Relaxed structures from a DFT study of interstitial H near the interface of amorphous Al2O3 on amorphous InGaZn4O7

They can include metastable forms and reference structures, such as a clean host or a free molecule. Learned potentials proposed many of the starting structures, and made any amorphous part.

A periodic cell (Al52Ga11HIn11O155Zn44, charge +1), relaxed in r2SCAN:
274
Lattice="11 0 0 0 11 0 0 0 25.5228" pbc="T T T"
O 2.17 0.281 0.02
Al 3.61 1.308 0.064
Zn 3.59 4.3 0.081
Zn 0.561 1.314 0.21
O 5.549 3.88 0.175
Zn 2.384 6.806 0.175
O 8.579 7.718 0.205
Al 10.662 4.572 0.332
Zn 10.591 7.891 0.431
Zn 5.046 8.758 0.378
Ga 6.639 0.469 0.515
In 7.503 5.715 0.609
O 6.964 9.671 0.602
O 3.168 8.764 0.765
O 5.69 7.056 1.348
Zn 8.632 2.235 1.448
O 2.862 5.49 1.428
O 3.962 1.869 1.706
O 10.451 1.563 1.853
O 6.872 1.317 2.123
O 7.781 3.895 2.054
O 10.733 4.525 2.136
O 0.801 7.63 2.149
In 7.98 8.572 2.095
H 6.255 7.015 2.152
In 5.712 3.168 2.303
Zn 4.144 6.441 2.497
Zn 1.243 5.74 2.564
O 7.947 6.527 2.588
Zn 2.36 8.903 2.593
Zn 10.81 10.958 2.876
O 9.655 9.388 3.016
Ga 3.069 0.967 3.082
O 1.722 10.675 3.054
Zn 0.319 2.826 3.178
O 4.86 4.871 3.334
In 8.872 4.848 3.611
O 3.782 7.944 3.649
O 7.02 9.581 3.627
Zn 10.656 7.818 3.73
O 2.159 2.46 3.792
O 4.436 10.992 3.824
Zn 6.334 0.628 3.876
O 5.527 2.518 4.394
O 1.945 5.515 4.419
Zn 5.323 8.959 4.448
Ga 8.674 10.058 4.643
O 10.191 3.397 4.713
In 3.397 3.869 4.707
O 10.308 0.202 4.833
Zn 5.771 5.756 4.829
O 9.921 6.319 4.863
O 0.971 8.41 5.036
Zn 2.634 7.331 5.141
O 7.582 5.026 5.321
O 7.682 0.458 5.372
Zn 1.007 10.356 5.377
O 6.371 7.405 5.563
Zn 4.338 0.539 5.704
In 0.361 4.88 5.72
O 8.985 8.646 5.766
Zn 9.466 1.645 5.922
Ga 8.149 6.894 5.901
O 4.657 4.689 6.096
O 2.493 0.293 6.205
In 6.466 3.255 6.198
O 5.108 9.778 6.199
O 1.851 3.639 6.635
In 10.732 8.02 6.788
O 3.314 7.765 6.878
Zn 6.669 10.829 6.944
Zn 1.569 1.705 7.03
O 5.424 1.478 7.05
O 8.22 2.487 7.155
Zn 5.413 8.184 7.268
O 0.588 6.185 7.406
Zn 2.876 9.636 7.436
O 0.802 9.613 7.485
O 10.75 1.551 7.588
O 8.826 6.962 7.716
Zn 4.697 5.138 7.982
O 6.251 4.044 8.221
Zn 2.382 6.807 8.232
O 6.777 9.6 8.425
Zn 9.726 2.909 8.545
Ga 1.989 3.876 8.511
O 5.63 6.766 8.543
Zn 4.263 1.228 8.589
Zn 0.075 10.944 8.68
Zn 7.021 2.364 8.8
O 2.586 2.163 8.886
Zn 7.294 5.627 8.891
O 3.882 10.341 8.942
Zn 10.253 5.742 8.956
O 3.132 5.156 9.131
In 8.366 8.538 9.238
O 8.798 4.499 9.339
O 0.411 4.051 9.403
O 9.552 10.185 9.688
O 2.328 7.785 9.828
O 5.723 1.405 9.942
O 8.591 2.067 10.074
Zn 5.7 10.243 10.074
O 10.421 7.194 10.227
O 1.186 0.017 10.286
O 7.536 7.069 10.44
Zn 5.529 7.291 10.403
In 2.855 9.636 10.701
Ga 8.575 0.397 10.823
In 2.178 1.735 10.992
Ga 1.067 7.298 11.043
Ga 8.44 3.699 11.113
Zn 3.47 5.132 11.23
O 4.768 8.851 11.246
O 6.616 3.932 11.328
O 7.227 10.303 11.296
Ga 5.432 2.495 11.387
Zn 0.428 4.418 11.375
Zn 10.806 10.031 11.437
O 3.73 3.213 11.517
O 3.518 0.338 11.806
O 9.626 4.963 11.832
Zn 8.986 6.951 11.758
O 4.944 6.153 11.944
O 1.704 5.802 12.025
O 1.199 8.835 12.044
O 9.762 0.443 12.211
O 0.731 2.684 12.156
O 9.412 8.656 12.642
Zn 6.474 5.318 12.766
O 8.457 2.669 12.872
Zn 4.737 7.854 12.983
Zn 7.752 9.584 13.017
O 5.66 1.628 13.112
Ga 10.188 2.011 13.141
Al 4.144 0.541 13.412
O 8.008 6.235 13.604
Zn 0.017 8.586 13.693
Zn 9.671 5.282 13.794
O 3.01 7.538 13.868
Zn 4.311 3.282 14.034
Al 2.002 6.082 14.015
Ga 7.117 2.436 14.105
Zn 1.584 2.686 14.142
O 6.345 8.319 14.096
O 2.717 4.436 14.21
O 0.217 6.668 14.218
O 3.213 1.674 14.28
O 6.181 4.081 14.319
O 4.232 9.985 14.32
O 0.222 1.244 14.403
O 10.513 3.717 14.385
O 7.21 10.634 14.591
O 1.24 9.621 14.834
Al 2.862 8.924 14.935
Al 7.574 7.311 14.966
Al 5.789 9.755 15.241
Al 0.368 10.996 15.546
O 7.798 1.889 15.749
O 9.049 7.819 15.835
O 9.713 10.418 15.944
Al 8.129 0.181 15.96
Al 5.889 4.772 16.046
O 4.345 5.698 15.996
O 1.819 6.013 15.979
Al 0.177 6.708 16.047
O 4.584 3.249 16.138
Al 10.747 3.762 16.105
Al 2.959 4.438 16.129
O 1.487 3.255 16.246
O 6.831 6.363 16.23
O 5.32 0.155 16.537
O 10.094 5.408 16.573
O 3.189 8.416 16.583
O 6.36 8.891 16.69
O 7.382 4.141 16.973
Al 9.729 8.964 16.963
O 0.901 0.522 17.058
Al 4.824 1.78 17.08
O 0.327 8.188 17.064
O 9.845 2.844 17.238
Al 3.501 6.495 17.391
Al 1.606 1.992 17.515
Al 7.949 2.52 17.518
Al 8.526 5.37 17.516
O 7.729 0.015 17.711
Al 6.414 7.453 17.79
Al 1.919 8.651 17.815
O 3.275 1.531 17.924
O 3.064 4.723 17.917
Al 6.071 10.239 17.959
O 6.149 2.317 18.192
O 5.011 6.559 18.431
O 7.769 6.591 18.567
O 2.407 7.192 18.617
O 9.467 9.423 18.666
O 2.201 10.027 18.839
O 1.083 2.926 18.919
O 8.768 1.895 19.098
Al 10.184 3.062 19.093
O 9.163 4.567 19.075
O 5.987 8.818 19.075
Al 8.926 0.133 19.231
Al 3.309 0.341 19.238
O 5.067 0.115 19.31
Al 2.495 4.166 19.459
Al 5.724 3.082 19.704
O 6.438 4.675 20.046
O 3.921 3.088 20.098
O 1.128 5.272 20.064
Al 8.173 5.604 20.133
Al 5.179 5.918 20.068
Al 9.986 8.491 20.06
O 0.713 8.394 20.159
O 10.662 0.237 20.266
Al 2.007 6.943 20.321
Al 1.17 10.13 20.415
O 9.326 6.976 20.463
O 3.561 5.565 20.638
Al 5.03 8.631 20.555
O 7.742 10.799 20.556
Al 6.084 0.327 20.826
O 2.437 0.413 20.791
O 10.518 3.013 20.946
O 3.298 8.326 20.97
O 5.889 2.047 21.135
O 5.837 7.144 21.191
Al 0.568 4.338 21.418
O 9.496 9.17 21.65
Al 10.732 1.41 21.67
O 5.298 9.969 21.655
Al 4.246 2.605 21.835
O 8.358 5.513 22.011
O 2.176 3.748 22.069
O 1.817 6.614 22.135
Al 9.009 7.266 22.181
Al 8.381 10.471 22.227
O 0.941 10.049 22.363
O 9.229 1.102 22.538
Al 3.275 5.319 22.503
Al 2.34 0.3 22.58
Al 2.952 8.062 22.729
O 3.958 1.125 22.778
O 4.701 4.057 22.809
O 1.057 1.596 22.95
O 6.823 0.305 23.022
O 10.785 4.792 22.964
O 7.621 7.88 23.025
Al 5.948 7.202 23.076
O 4.185 6.821 23.171
Al 8.953 4.543 23.312
O 10.408 7.473 23.275
O 7.545 3.345 23.403
Al 10.59 9.294 23.36
Al 5.063 10.556 23.372
O 3.249 9.827 23.494
Al 7.897 1.628 23.568
Al 0.78 6.339 23.633
Al 1.643 3.239 23.784
O 8.933 9.915 23.903
Al 6.028 4.182 23.978
O 2.298 5.087 24.115
O 5.753 8.845 24.1
O 6.502 5.852 24.205
O 1.901 7.859 24.199
Al 7.689 8.838 24.551
O 3.023 2.691 24.758
Al 2.095 9.54 25.007
O 5.031 0.349 25.114
O 0.404 3.151 25.13
O 9.065 4.723 25.094
O 0.274 9.534 25.077
O 8.025 1.426 25.294
O 0.348 6.133 25.425

A periodic cell (Al52Ga11HIn11O155Zn44, charge +1), relaxed in r2SCAN:
274
Lattice="11 0 0 0 11 0 0 0 25.5228" pbc="T T T"
Al 3.599 1.343 0.009
Zn 3.532 4.426 0.001
O 5.515 3.944 0.135
Zn 0.535 1.348 0.169
O 8.511 7.686 0.189
Al 10.666 4.593 0.325
Zn 2.23 6.987 0.382
Zn 10.489 7.896 0.403
Zn 5.098 8.643 0.384
Ga 6.651 0.497 0.502
In 7.437 5.757 0.541
O 6.994 9.72 0.591
O 3.221 8.856 0.772
Zn 8.589 2.391 1.386
O 2.978 5.602 1.435
O 6.025 7.165 1.452
O 3.92 1.862 1.674
O 10.406 1.638 1.798
O 7.738 4.101 2.028
O 6.847 1.424 2.097
O 10.838 4.51 2.127
O 0.905 7.641 2.073
In 7.765 8.437 2.126
In 5.593 3.191 2.199
Zn 4.448 6.501 2.386
Zn 1.343 5.746 2.595
Zn 2.38 8.928 2.592
Zn 10.744 0 2.776
O 8.938 6.811 2.802
O 9.509 9.531 2.883
Ga 3.041 0.954 3.049
O 1.667 10.681 3.043
Zn 0.348 2.793 3.156
O 4.845 4.863 3.338
Zn 10.499 7.868 3.496
In 9.094 4.901 3.576
O 3.758 7.88 3.622
O 6.937 9.541 3.667
Zn 6.289 0.627 3.803
O 2.158 2.433 3.789
O 4.397 10.922 3.75
H 6.984 3.776 4.118
Zn 5.175 9.018 4.324
O 5.347 2.449 4.369
O 1.887 5.468 4.472
Ga 8.662 10.121 4.542
O 10.251 3.387 4.694
In 3.384 3.844 4.698
O 10.299 0.255 4.776
O 7.367 4.348 4.801
Zn 5.772 5.671 4.862
O 0.835 8.332 4.898
Zn 2.558 7.299 5.092
O 7.634 0.498 5.303
Zn 0.973 10.326 5.257
O 9.677 6.09 5.361
Zn 4.317 0.466 5.649
O 6.513 7.142 5.725
In 0.348 4.827 5.842
O 9.05 8.794 5.754
Zn 9.465 1.656 5.907
O 2.475 0.25 6.128
O 4.667 4.61 6.118
Ga 8.271 7.142 6.077
O 5.126 9.681 6.138
In 6.339 3.056 6.277
O 1.878 3.602 6.663
O 3.287 7.732 6.827
In 10.799 8.009 6.771
Zn 6.688 10.742 6.873
O 5.371 1.34 7.048
Zn 1.588 1.665 6.993
O 8.199 2.436 7.18
Zn 5.401 8.126 7.256
O 0.844 9.62 7.434
Zn 2.879 9.617 7.397
O 0.649 6.188 7.479
O 10.766 1.561 7.57
O 8.964 7.189 7.85
Zn 4.689 5.103 7.991
O 6.229 3.984 8.249
Zn 2.42 6.801 8.256
O 6.762 9.572 8.398
Zn 9.751 2.92 8.544
Ga 1.993 3.846 8.536
Zn 4.256 1.188 8.62
O 5.611 6.733 8.573
Zn 0.112 10.939 8.647
O 2.593 2.132 8.898
Zn 7.072 2.343 8.852
O 3.885 10.296 8.918
Zn 7.228 5.582 9.015
Zn 10.252 5.8 8.982
O 3.14 5.126 9.153
O 8.802 4.526 9.321
O 0.404 4.033 9.41
In 8.342 8.613 9.361
O 9.604 10.224 9.689
O 2.383 7.758 9.867
O 5.745 1.382 9.952
O 8.637 2.084 10.097
Zn 5.714 10.236 10.053
O 1.206 0.011 10.275
O 10.46 7.179 10.32
Zn 5.511 7.303 10.421
O 7.524 7.057 10.481
In 2.873 9.636 10.699
Ga 8.628 0.408 10.834
In 2.178 1.732 11.005
Ga 8.461 3.704 11.13
Ga 1.112 7.296 11.088
Zn 3.482 5.127 11.241
O 7.314 10.22 11.214
O 6.629 3.942 11.305
O 4.795 8.876 11.263
Ga 5.443 2.497 11.385
Zn 0.443 4.425 11.376
Zn 10.84 10.041 11.444
O 3.744 3.209 11.521
O 3.537 0.343 11.795
O 9.639 4.952 11.844
Zn 9.006 6.952 11.784
O 4.948 6.157 11.959
O 1.728 5.789 12.052
O 1.236 8.852 12.063
O 9.784 0.444 12.24
O 0.741 2.689 12.166
O 9.429 8.67 12.652
Zn 6.488 5.326 12.765
O 8.457 2.662 12.87
Zn 4.749 7.86 12.998
Zn 7.767 9.593 13.014
O 5.683 1.618 13.096
Ga 10.198 2.027 13.162
Al 4.161 0.544 13.403
O 8.022 6.241 13.606
Zn 0.031 8.6 13.702
Zn 9.686 5.292 13.807
O 3.02 7.543 13.874
Zn 4.319 3.293 14.037
Al 2.015 6.084 14.028
Ga 7.121 2.437 14.108
O 6.366 8.335 14.089
Zn 1.601 2.684 14.154
O 2.721 4.435 14.22
O 0.226 6.675 14.217
O 3.234 1.678 14.27
O 6.185 4.084 14.311
O 4.246 9.989 14.314
O 0.24 1.252 14.413
O 10.506 3.714 14.392
O 7.219 10.655 14.575
O 1.253 9.634 14.842
Al 2.873 8.933 14.935
Al 7.587 7.322 14.967
Al 5.804 9.77 15.238
Al 0.374 0.004 15.558
O 7.806 1.899 15.748
O 9.067 7.819 15.835
O 9.716 10.421 15.937
Al 8.136 0.191 15.958
Al 5.893 4.784 16.044
O 4.345 5.703 15.989
O 1.824 6.023 15.98
Al 0.18 6.721 16.049
O 4.591 3.257 16.136
Al 10.752 3.766 16.111
Al 2.965 4.441 16.135
O 1.491 3.259 16.25
O 6.825 6.379 16.218
O 5.331 0.167 16.532
O 10.102 5.414 16.572
O 3.201 8.428 16.582
O 6.395 8.912 16.681
O 7.389 4.155 16.968
Al 9.734 8.972 16.964
O 0.89 0.537 17.073
Al 4.829 1.79 17.082
O 0.336 8.202 17.063
O 9.844 2.855 17.242
Al 3.503 6.505 17.386
Al 1.607 2.002 17.527
Al 7.949 2.529 17.521
Al 8.537 5.377 17.521
O 7.738 0.039 17.708
Al 6.419 7.467 17.781
Al 1.929 8.666 17.815
O 3.279 1.537 17.918
O 3.064 4.736 17.917
Al 6.082 10.257 17.958
O 6.153 2.333 18.19
O 5.019 6.565 18.414
O 7.776 6.607 18.557
O 2.416 7.207 18.612
O 9.467 9.439 18.662
O 2.215 10.043 18.835
O 1.083 2.946 18.922
O 8.765 1.913 19.105
Al 10.182 3.077 19.097
O 9.166 4.585 19.078
O 5.976 8.831 19.057
Al 8.933 0.15 19.234
Al 3.321 0.355 19.239
O 5.08 0.133 19.31
Al 2.496 4.193 19.467
Al 5.728 3.096 19.705
O 6.441 4.691 20.041
O 3.925 3.101 20.08
O 1.12 5.303 20.055
Al 8.175 5.628 20.134
Al 5.18 5.933 20.054
O 0.717 8.416 20.142
Al 9.991 8.512 20.059
O 10.669 0.256 20.259
Al 2.005 6.972 20.316
Al 1.179 10.148 20.412
O 9.326 7 20.46
Al 5.024 8.653 20.544
O 3.557 5.582 20.616
O 7.749 10.804 20.555
Al 6.094 0.341 20.837
O 2.444 0.431 20.787
O 10.508 3.033 20.942
O 3.297 8.348 20.965
O 5.883 2.06 21.136
O 5.843 7.166 21.162
Al 0.555 4.366 21.404
Al 10.73 1.431 21.663
O 9.516 9.189 21.651
O 5.295 9.984 21.654
Al 4.224 2.617 21.818
O 2.171 3.76 22.025
O 8.365 5.539 22.009
O 1.817 6.65 22.127
Al 9.021 7.288 22.184
Al 8.388 10.474 22.231
O 0.949 10.064 22.361
O 9.23 1.113 22.532
Al 3.268 5.341 22.477
Al 2.339 0.316 22.578
Al 2.96 8.076 22.736
O 3.947 1.149 22.781
O 4.683 4.073 22.777
O 1.054 1.616 22.935
O 6.83 0.314 23.01
O 10.784 4.812 22.955
Al 5.952 7.23 23.041
O 7.622 7.927 22.999
O 4.195 6.831 23.136
Al 8.959 4.561 23.308
O 10.421 7.488 23.283
O 7.54 3.368 23.374
Al 10.602 9.308 23.364
Al 5.064 10.567 23.38
Al 7.892 1.651 23.547
O 3.255 9.845 23.485
Al 0.815 6.361 23.65
Al 1.633 3.268 23.753
Al 6.014 4.199 23.928
O 8.946 9.927 23.91
O 2.266 5.096 24.068
O 6.495 5.865 24.135
O 5.751 8.858 24.096
O 1.937 7.862 24.227
Al 7.681 8.865 24.555
O 3.016 2.75 24.747
Al 2.111 9.567 24.999
O 5.046 0.413 25.087
O 0.39 3.179 25.094
O 9.056 4.727 25.098
O 0.283 9.527 25.083
O 8.013 1.489 25.278
O 0.334 6.155 25.425
O 2.151 0.322 25.488

A periodic cell (Al52Ga11HIn11O155Zn44, charge -1), relaxed in r2SCAN:
274
Lattice="11 0 0 0 11 0 0 0 25.5228" pbc="T T T"
Al 3.643 1.396 0.029
Zn 3.576 4.312 0.047
Zn 0.637 1.393 0.201
O 8.572 7.774 0.185
Zn 2.316 6.928 0.303
Al 10.644 4.594 0.377
Zn 5.056 8.816 0.399
Ga 6.631 0.547 0.465
Zn 10.54 7.888 0.483
O 7.092 9.804 0.536
In 7.554 5.916 0.668
O 3.153 8.838 0.77
O 3.073 5.601 1.398
Zn 8.706 2.129 1.495
H 6.198 5.131 1.454
O 5.941 7.531 1.524
O 3.923 1.886 1.705
O 10.546 1.511 1.851
O 6.82 1.331 2.095
O 0.878 7.582 2.114
In 7.753 8.526 2.131
In 5.841 3.278 2.228
O 10.932 4.471 2.151
O 8.004 3.697 2.292
Zn 4.556 6.525 2.371
Zn 1.433 5.696 2.564
O 8.703 6.623 2.607
Zn 2.385 8.855 2.62
Zn 10.771 10.852 2.791
Ga 3.083 0.955 3.048
O 9.568 9.362 2.978
O 1.722 10.648 3.065
Zn 0.363 2.781 3.195
O 4.843 4.888 3.373
Zn 10.477 7.648 3.528
O 3.808 7.903 3.641
In 8.988 4.817 3.69
O 6.993 9.641 3.698
Zn 6.332 0.666 3.863
O 2.179 2.393 3.874
O 4.424 10.995 3.853
O 5.551 2.542 4.37
Zn 5.286 8.972 4.419
O 1.985 5.455 4.453
Ga 8.684 10.039 4.633
In 3.474 3.821 4.66
O 10.328 0.166 4.803
O 10.268 3.36 4.768
Zn 5.746 5.76 4.854
O 0.949 8.381 4.869
O 9.986 6.312 5.073
Zn 2.635 7.292 5.085
Zn 1.102 10.333 5.113
O 7.586 5.042 5.317
O 7.72 0.476 5.386
O 6.368 7.398 5.574
Zn 4.304 0.505 5.725
In 0.432 4.832 5.769
O 8.939 8.657 5.838
Zn 9.472 1.605 5.909
Ga 8.143 6.873 5.926
O 4.665 4.652 6.122
O 2.446 0.207 6.218
In 6.482 3.25 6.177
O 5.104 9.758 6.21
In 10.786 7.963 6.603
O 1.87 3.574 6.689
O 3.281 7.719 6.854
Zn 6.677 10.804 6.905
O 5.415 1.467 7.042
Zn 1.537 1.655 6.999
O 8.235 2.495 7.157
Zn 5.355 8.143 7.23
Zn 2.816 9.583 7.439
O 0.606 6.168 7.452
O 10.737 1.482 7.611
O 0.809 9.414 7.61
O 8.747 6.884 7.754
Zn 4.701 5.118 7.992
O 6.273 4.043 8.229
Zn 2.362 6.801 8.253
Zn 9.729 2.878 8.544
Ga 2.005 3.827 8.54
O 5.612 6.769 8.543
O 6.793 9.652 8.45
Zn 4.258 1.181 8.57
Zn 0.072 10.846 8.646
Zn 7.015 2.342 8.776
Zn 7.323 5.633 8.841
O 2.596 2.116 8.921
Zn 10.267 5.733 8.938
O 3.874 10.297 8.932
In 8.371 8.513 9.141
O 3.14 5.12 9.152
O 0.421 4.007 9.426
O 8.818 4.485 9.352
O 9.532 10.147 9.713
O 5.706 1.405 9.933
O 2.424 7.701 9.905
O 8.581 2.051 10.076
Zn 5.718 10.238 10.076
O 10.455 7.146 10.26
O 1.185 10.979 10.275
O 7.543 7.095 10.429
Zn 5.535 7.295 10.395
In 2.862 9.616 10.692
Ga 8.571 0.382 10.828
In 2.162 1.708 10.992
Ga 8.437 3.692 11.097
Ga 1.095 7.268 11.064
Zn 3.476 5.126 11.214
O 6.617 3.914 11.35
O 4.786 8.856 11.26
Ga 5.427 2.483 11.383
Zn 0.415 4.41 11.375
Zn 10.799 9.996 11.406
O 7.176 10.394 11.374
O 3.729 3.204 11.562
Zn 8.993 6.956 11.729
O 3.502 0.323 11.819
O 9.613 4.949 11.847
O 4.947 6.15 11.944
O 1.197 8.819 12.048
O 1.706 5.773 12.061
O 9.787 0.429 12.197
O 0.734 2.675 12.167
O 9.396 8.65 12.654
Zn 6.478 5.317 12.762
O 8.46 2.655 12.883
Zn 4.734 7.849 12.979
Zn 7.738 9.58 13.023
O 5.644 1.633 13.128
Ga 10.187 1.995 13.128
Al 4.132 0.542 13.419
O 8 6.238 13.614
Zn 0.01 8.593 13.687
Zn 9.665 5.293 13.794
O 3.008 7.537 13.875
Zn 4.301 3.28 14.007
Al 1.999 6.077 14.015
Ga 7.111 2.438 14.106
Zn 1.574 2.696 14.145
O 6.331 8.32 14.11
O 2.721 4.438 14.227
O 0.216 6.681 14.228
O 3.197 1.67 14.291
O 6.177 4.084 14.322
O 4.225 9.99 14.331
O 0.201 1.262 14.422
O 10.53 3.744 14.389
O 7.204 10.63 14.608
O 1.235 9.634 14.827
Al 2.854 8.928 14.934
Al 7.564 7.315 14.971
Al 5.779 9.759 15.256
Al 0.363 0.005 15.55
O 7.789 1.893 15.756
O 9.031 7.835 15.84
O 9.709 10.428 15.949
Al 8.122 0.186 15.97
Al 5.885 4.777 16.044
O 4.343 5.704 16.005
O 1.818 6.013 15.984
O 4.579 3.253 16.138
Al 10.752 3.782 16.108
Al 2.963 4.436 16.135
Al 0.184 6.715 16.053
O 6.828 6.371 16.241
O 1.487 3.259 16.252
O 5.314 0.163 16.548
O 10.091 5.428 16.586
O 3.178 8.431 16.583
O 6.338 8.897 16.705
O 7.38 4.153 16.967
Al 9.723 8.971 16.962
O 0.899 0.531 17.06
Al 4.821 1.788 17.088
O 0.326 8.201 17.059
O 9.84 2.863 17.23
Al 3.496 6.493 17.403
Al 1.605 1.999 17.523
Al 7.946 2.537 17.518
Al 8.513 5.389 17.522
O 7.723 0.011 17.714
Al 6.404 7.464 17.807
Al 1.916 8.667 17.824
O 3.273 1.534 17.929
O 3.056 4.727 17.923
Al 6.062 10.25 17.979
O 6.147 2.335 18.192
O 5.006 6.561 18.439
O 7.764 6.609 18.579
O 2.403 7.204 18.614
O 9.461 9.423 18.661
O 2.203 10.045 18.841
O 1.075 2.939 18.915
O 8.768 1.9 19.081
Al 10.178 3.077 19.087
O 9.14 4.571 19.07
O 5.974 8.825 19.087
Al 8.925 0.138 19.232
O 5.072 0.137 19.323
Al 3.313 0.353 19.256
Al 2.488 4.191 19.481
Al 5.712 3.093 19.708
O 6.43 4.684 20.042
O 1.104 5.305 20.04
O 3.91 3.093 20.086
Al 5.172 5.929 20.085
O 0.71 8.414 20.137
Al 9.981 8.481 20.051
O 10.657 0.256 20.249
Al 8.169 5.609 20.154
Al 2.003 6.963 20.323
Al 1.161 10.146 20.426
O 9.35 6.957 20.466
O 7.735 10.816 20.543
O 3.541 5.576 20.618
Al 5.03 8.636 20.579
O 2.432 0.422 20.799
Al 6.088 0.348 20.864
O 10.501 3.044 20.922
O 3.293 8.336 20.963
O 5.876 2.068 21.137
O 5.841 7.15 21.199
Al 0.531 4.386 21.402
Al 10.723 1.443 21.649
O 9.463 9.162 21.613
O 5.286 9.986 21.66
Al 4.223 2.623 21.833
O 2.14 3.776 22.021
O 8.346 5.539 22.025
O 1.801 6.641 22.124
Al 9.004 7.293 22.188
Al 8.397 10.492 22.21
O 0.918 10.067 22.36
O 9.221 1.125 22.499
Al 3.256 5.332 22.501
Al 2.323 0.327 22.6
Al 2.945 8.074 22.736
O 3.939 1.155 22.786
O 4.678 4.082 22.766
O 1.032 1.626 22.91
O 6.828 0.331 22.996
O 10.767 4.811 22.958
O 4.173 6.832 23.145
Al 5.941 7.189 23.12
O 7.615 7.877 23.06
O 10.417 7.491 23.265
O 7.562 3.367 23.375
Al 8.931 4.59 23.361
Al 10.605 9.299 23.396
Al 5.052 10.548 23.388
O 3.235 9.838 23.468
Al 7.916 1.656 23.562
Al 0.796 6.359 23.66
Al 1.557 3.297 23.754
O 8.958 9.941 23.863
Al 6.005 4.135 23.973
O 2.255 5.097 24.079
O 5.74 8.872 24.096
O 6.428 5.816 24.227
O 1.909 7.868 24.209
Al 7.697 8.902 24.562
O 2.872 2.717 24.768
Al 2.095 9.572 25.012
O 5.013 0.349 25.095
O 0.29 3.175 25.075
O 9.044 4.799 25.136
O 0.277 9.526 25.101
O 8.064 1.478 25.28
O 0.344 6.145 25.435
O 2.196 0.319 25.474
O 5.396 3.441 25.489
